Crystal record: PdPtNi2Si4 (Pm)

This crystal was modelled from PtNiSi2 (P21/m; itself a constructed crystal) by replacing 50% of the Pt by Pd in an ordered pattern.

Method
Structure relaxed by r2SCAN in our DFT code. Relaxed separately: the hybrid HSE06 (our DFT code), PBEsol (our DFT code) and the machine-learned potential SevenNet-0.

Computing times, on virtual CPUs of a shared AMD EPYC server
Method | k-points | One run
r2SCAN (our DFT code) | 7×10×6 | 2 min on 1 CPU
PBEsol (our DFT code) | 7×10×6 | 77 s on 1 CPU
LAK (VASP) | 7×10×6 | not given
OFR2 (VASP) | 7×10×6 | not given
HSE06 (our DFT code) | 6×8×5 | 83 s on 4 CPUs
SevenNet-0 | n/a | under 1 s on 1 CPU
One run is the wall time to compute the 8-atom cell from scratch, at fixed geometry with those k-points, plus any analysis of its bands, orbitals and charges, which differs between methods.

The properties listed below are for a state with no moment on Ni. HSE06 tends to make a metal's bands too wide and its moments too large, so a GGA is often nearer to measurement. The density of states is a broadened average over interpolated bands, and can be 20% or more from the value at the Fermi level itself.

Structure
The crystal is monoclinic (Pm). Its primitive cell in POSCAR format:
PdPtNi2Si4
1.0
5.3375 0 -0.0013
0 3.4449 0
-0.0398 0 5.8538
Si Ni Pd Pt
4 2 1 1
Direct
0.1606 0.75 0.9197
0.8411 0.25 0.0808
0.7014 0.75 0.5792
0.2956 0.25 0.4204
0.006 0.75 0.3096
0.9943 0.25 0.6908
0.5023 0.75 0.1971
0.4986 0.25 0.8024

Properties
Property | r2SCAN | HSE06 | PBEsol | SevenNet-0
Formation energy (eV/atom) | −0.531 | −0.615 | −0.628 | −0.562
Volume per atom (Å³) | 13.45 | 13.33 | 13.30 | 13.80
Bulk modulus (GPa) | 181 | 185 | 186 | 160
Density of states within 0.4 eV of E_F (states/eV per atom) | 0.30 | 0.24 | 0.31 | n/a
Shear modulus (GPa) | 81 | n/a | 80 | 37
Debye temperature from elasticity (K) | 441 | n/a | 436 | 300

It has no band gap in r2SCAN. It has none in HSE06 either.

Stability
At 0 K, PBEsol finds no imaginary vibration at the zone centre.